Relaxed structures from a DFT study of an ordered monolayer of the thiol C10H5F17S (R-SH → RS* + H*, R = 1H,1H,2H,2H-perfluorodecyl, H* on a surface anion) on bare Cu2O(111)

They can include metastable forms, forms that only their symmetry keeps from distorting, and reference structures, such as a clean host or a free molecule. Many lattices were held, and may come from another functional. Learned potentials proposed many of the starting structures, and made any amorphous part.

A slab (10 C, 16 Cu, 17 F, 5 H, 8 O and 1 S atoms), relaxed in rev-vdW-DF2 with the first 12 atoms held:
57
Lattice="2.9912 -5.1809 0 2.9912 5.1809 0 0 0 42" pbc="T T F"
O 3.5 1.739 1
Cu 1.951 -2.578 1.627
Cu 3.378 0.077 1.687
Cu 2.124 2.662 1.716
O 3.496 -1.709 2.111
Cu 0.98 -0.497 2.224
O 2.842 -4.786 3.472
Cu 3.041 -1.505 3.914
Cu 1.334 1.229 4.211
Cu 4.325 1.218 4.158
Cu 2.772 3.872 4.253
O 2.842 2.11 4.836
O 2.759 -1.307 5.767
Cu 1.251 -0.462 6.448
Cu 2.744 -3.013 6.522
Cu 4.268 -0.457 6.461
Cu 2.695 2.048 6.695
O 2.769 -4.762 7.165
O 2.488 2.075 8.544
Cu 4.002 3.195 8.779
Cu 3.976 -2.082 8.897
Cu 5.696 0.306 9.039
O 2.499 -1.073 9.528
Cu 3.447 0.997 9.81
H 2.394 -1.18 10.499
S 5.025 0.158 11.092
H 3.13 -2.864 11.327
C 2.836 -3.656 12.03
H 0.765 1.113 12.467
H 3.892 2.261 12.727
F 2.286 -0.806 12.785
C 1.908 -3.132 13.128
C 2.448 -1.839 13.71
H 4.792 1.301 13.929
F 3.799 -1.931 13.957
F 3.405 3.966 14.737
F 2.125 0.934 14.884
C 1.739 -1.409 15.03
C 2.285 -0.122 15.742
F 1.847 -2.461 15.902
F 3.617 -0.286 15.989
F 0.244 0.414 16.849
F 1.965 2.577 17.003
C 1.571 0.224 17.102
C 2.131 1.502 17.83
F 1.719 -0.839 17.946
F 3.462 1.32 18.064
F 3.092 -3.165 18.98
F 4.797 -0.993 19.135
C 1.433 1.825 19.204
C 1.995 3.095 19.931
F 1.594 0.76 20.044
F 3.33 2.932 20.157
F 2.994 -1.607 21.203
C 4.33 -1.766 21.315
F 4.865 -0.61 21.774
F 1.591 2.435 22.209

A slab (10 C, 16 Cu, 17 F, 5 H, 8 O and 1 S atoms), relaxed in rev-vdW-DF2 with the first 12 atoms held:
57
Lattice="2.9912 -5.1809 0 2.9912 5.1809 0 0 0 42" pbc="T T F"
O 3.5 1.739 1
Cu 1.951 -2.578 1.627
Cu 3.378 0.077 1.687
Cu 2.124 2.662 1.716
O 3.496 -1.709 2.111
Cu 0.98 -0.497 2.224
O 2.842 -4.786 3.472
Cu 3.041 -1.505 3.914
Cu 1.334 1.229 4.211
Cu 4.325 1.218 4.158
Cu 2.772 3.872 4.253
O 2.842 2.11 4.836
O 2.742 -1.346 5.768
Cu 1.262 -0.449 6.448
Cu 2.761 -3.072 6.475
Cu 4.216 -0.471 6.517
Cu 2.811 2.229 6.693
O 5.744 0.379 7.175
O 2.674 2.388 8.536
Cu 2.466 0.513 8.759
Cu 4.018 -2.017 8.871
Cu 2.823 -4.64 9.048
O 2.429 -1.223 9.537
Cu 4.07 2.111 9.817
H 2.555 -1.057 10.497
S 2.563 -4.017 11.115
H 4.655 -1.096 11.291
C 4.768 -0.26 12
H 3.778 0.058 12.355
H 0.717 -0.813 12.857
F 2.403 2.157 12.865
C 2.662 4.506 13.177
C 2.184 3.19 13.765
F 3.815 -1.952 13.998
H 5.642 0.1 13.961
F 4.236 2.672 14.815
F 2.611 0.458 14.976
C 2.902 2.817 15.099
C 2.404 1.517 15.822
F 2.751 3.877 15.954
F 1.066 1.633 16.057
F 4.455 1.051 16.943
F 2.769 -1.149 17.109
C 3.123 1.211 17.188
C 2.591 -0.071 17.93
F 2.948 2.283 18.015
F 1.259 0.09 18.171
F 4.635 -0.552 19.071
F 2.921 -2.732 19.254
C 3.303 -0.369 19.301
C 2.757 -1.633 20.049
F 3.139 0.707 20.126
F 1.429 -1.465 20.311
F 1.789 3.039 21.257
C 3.454 -1.946 21.416
F 2.906 -3.078 21.916
F 3.259 -0.943 22.299

A slab (10 C, 16 Cu, 17 F, 5 H, 8 O and 1 S atoms), relaxed in rev-vdW-DF2 with the first 12 atoms held:
57
Lattice="2.9912 -5.1809 0 2.9912 5.1809 0 0 0 42" pbc="T T F"
O 3.5 1.739 1
Cu 1.951 -2.578 1.627
Cu 3.378 0.077 1.687
Cu 2.124 2.662 1.716
O 3.496 -1.709 2.111
Cu 0.98 -0.497 2.224
O 2.842 -4.786 3.472
Cu 3.041 -1.505 3.914
Cu 1.334 1.229 4.211
Cu 4.325 1.218 4.158
Cu 2.772 3.872 4.253
O 2.842 2.11 4.836
O 2.734 -1.35 5.768
Cu 2.75 -3.072 6.477
Cu 1.256 -0.458 6.455
Cu 4.211 -0.485 6.518
Cu 2.768 2.196 6.693
O 5.736 0.376 7.164
O 2.594 2.32 8.533
Cu 2.396 0.455 8.82
Cu 3.957 -2.056 8.916
Cu 2.753 -4.743 9.042
O 2.383 -1.268 9.657
Cu 4.037 2.096 9.809
H 2.571 -1.047 10.595
S 5.104 0.664 11.084
H 3.715 -2.724 11.529
C 3.33 -3.579 12.106
H 1.19 0.943 12.328
F 2.826 -0.805 12.988
H 4.533 2.164 13.226
C 2.625 -3.139 13.398
C 3.135 -1.809 13.905
F 4.506 -1.809 14.039
H 2.747 -3.897 14.187
F 1.139 -1.281 15.049
F 2.76 0.949 15.097
C 2.488 -1.408 15.269
C 3 -0.094 15.952
F 2.694 -2.451 16.134
F 4.346 -0.2 16.149
F 0.975 0.386 17.113
F 2.684 2.581 17.234
C 2.312 0.224 17.334
C 2.857 1.507 18.062
F 2.501 -0.841 18.165
F 4.189 1.336 18.298
F 3.81 -3.177 19.208
C 2.152 1.822 19.433
F 2.507 4.187 19.363
C 2.699 3.096 20.163
F 2.319 0.755 20.269
F 4.034 2.946 20.401
F 3.684 -1.603 21.41
C 2.026 3.413 21.541
F 5.551 -0.617 22.011
F 2.263 2.429 22.434

A slab (16 Cu and 8 O atoms), relaxed in rev-vdW-DF2 with the first 12 atoms held:
24
Lattice="2.9912 -5.1809 0 2.9912 5.1809 0 0 0 42" pbc="T T F"
O 3.5 1.739 1
Cu 1.951 -2.578 1.627
Cu 3.378 0.077 1.687
Cu 2.124 2.662 1.716
O 3.496 -1.709 2.111
Cu 0.98 -0.497 2.224
O 2.842 -4.786 3.472
Cu 3.041 -1.505 3.914
Cu 1.334 1.229 4.211
Cu 4.325 1.218 4.158
Cu 2.772 3.872 4.253
O 2.842 2.11 4.836
O 2.759 -1.387 5.766
Cu 4.276 -0.486 6.398
Cu 2.761 -3.099 6.511
Cu 1.259 -0.522 6.452
Cu 2.757 1.868 6.688
O 5.771 0.353 7.19
O 2.679 1.51 8.535
Cu 5.4 -0.781 8.675
Cu 2.79 -0.285 9.038
Cu 4.163 2.51 9.044
Cu 4.142 -2.777 9.099
O 2.676 -1.947 9.776

A slab (20 C, 48 Cu, 34 F, 10 H, 24 O and 2 S atoms), relaxed in rev-vdW-DF2 with the first 36 atoms held:
138
Lattice="8.9736 5.1809 0 0 10.3618 0 0 0 42" pbc="T T F"
O 0.509 6.92 1
O 6.491 6.92 1
O 3.5 12.101 1
Cu 1.951 7.784 1.627
Cu 7.934 7.784 1.627
Cu 4.942 12.965 1.627
Cu 2.124 2.662 1.716
Cu 0.387 5.258 1.687
Cu 6.369 5.258 1.687
Cu 5.116 7.843 1.716
Cu 3.378 10.439 1.687
Cu 8.107 13.024 1.716
O 0.505 3.472 2.111
O 3.496 8.653 2.111
O 6.487 13.834 2.111
Cu 3.972 4.684 2.224
Cu 0.98 9.865 2.224
Cu 6.963 9.865 2.224
O 2.842 5.576 3.472
O 8.824 5.576 3.472
O 5.833 10.757 3.472
Cu 0.05 3.676 3.914
Cu 6.032 3.676 3.914
Cu 3.041 8.857 3.914
Cu 1.334 1.229 4.211
Cu 1.334 6.399 4.158
Cu 4.325 6.41 4.211
Cu 7.316 6.399 4.158
Cu 4.325 11.579 4.158
Cu 7.316 11.591 4.211
Cu 2.772 3.872 4.253
Cu 5.763 9.053 4.253
Cu 8.754 14.234 4.253
O 2.842 2.11 4.836
O 5.833 7.291 4.836
O 8.824 12.472 4.836
O 2.722 9.089 5.742
O 5.879 3.89 5.782
O 8.647 8.931 5.755
Cu 1.195 4.639 6.388
Cu 4.331 4.696 6.443
Cu 2.766 7.34 6.422
Cu 7.209 9.877 6.503
Cu 5.789 12.546 6.534
Cu 7.334 4.748 6.624
Cu 8.726 7.247 6.611
Cu 1.267 9.902 6.614
Cu 4.175 9.956 6.575
Cu 2.761 2.153 6.692
Cu 5.76 7.286 6.692
Cu 8.8 12.567 6.687
O 2.743 5.535 6.93
O 5.73 10.806 7.198
O 8.801 5.571 7.427
O 2.689 2.201 8.54
O 5.637 7.355 8.543
O 8.845 12.709 8.532
Cu 1.682 8.238 8.682
Cu 4.05 8.482 8.683
Cu 2.738 10.568 8.68
Cu 2.637 5.685 8.833
Cu 7.21 8.312 8.803
Cu 8.734 10.882 8.846
Cu 4.179 3.248 8.877
Cu 1.198 3.257 8.861
Cu 7.246 13.537 8.925
H 0.268 0.319 9.003
Cu 5.642 5.549 8.951
Cu 5.393 10.573 9.041
O 8.641 9.193 9.502
O 5.733 3.882 9.744
O 0.846 10.476 9.818
H 0.745 0.86 10.446
S 2.891 7.197 10.362
Cu 5.628 12.565 10.627
H 0.614 6.782 11.183
S 5.043 10.585 11.192
H 5.657 7.736 11.266
H 7.326 9.679 11.274
C 1.532 7.195 11.631
F 2.95 4.512 11.787
F 8.043 7.038 11.862
H 1.35 8.247 11.897
C 6.454 9.651 11.944
F 0.78 4.457 12.242
C 5.987 8.218 12.201
F 5.745 5.413 12.432
C 1.994 4.912 12.705
C 7.075 7.355 12.806
F 7.892 14.479 12.798
C 1.97 6.421 12.875
H 5.125 8.219 12.89
H 6.698 10.164 12.886
F 1.883 2.026 13.084
H 2.968 6.747 13.206
F 3.996 2.655 13.328
C 6.532 6.011 13.376
H 1.268 6.636 13.696
C 7.628 4.973 13.836
F 7.709 8.014 13.84
C 2.76 2.679 13.904
C 2.3 4.167 14.046
F 8.781 5.625 14.151
F 3.045 10.151 14.186
F 5.733 6.324 14.449
F 7.834 12.272 14.488
F 3.291 4.857 14.697
F 1.172 4.201 14.819
F 5.933 3.664 14.865
F 4.905 11.143 14.899
C 7.193 14.494 15.083
F 0.449 8.449 15.229
C 3.595 10.896 15.196
C 2.836 1.909 15.278
C 8.116 13.264 15.39
F 3.435 7.866 15.555
F 1.566 1.695 15.722
F 5.458 8.753 15.815
F 3.491 2.686 16.192
F 7.194 4.951 16.176
F 7.897 10.371 16.342
C 4.22 8.63 16.375
C 3.562 10.045 16.519
F 0.902 6.173 16.663
C 7.93 12.704 16.848
F 2.271 9.861 16.917
C 8.573 11.3 17.078
F 6.592 12.62 17.111
F 4.824 6.595 17.427
F 4.229 10.737 17.49
C 4.393 7.843 17.716
F 8.504 13.58 17.723
F 3.219 7.753 18.378
F 5.305 8.441 18.511
F 0.067 4.349 18.576
C 8.576 10.799 18.559
F 7.324 10.812 19.07
F 0.403 6.38 19.333
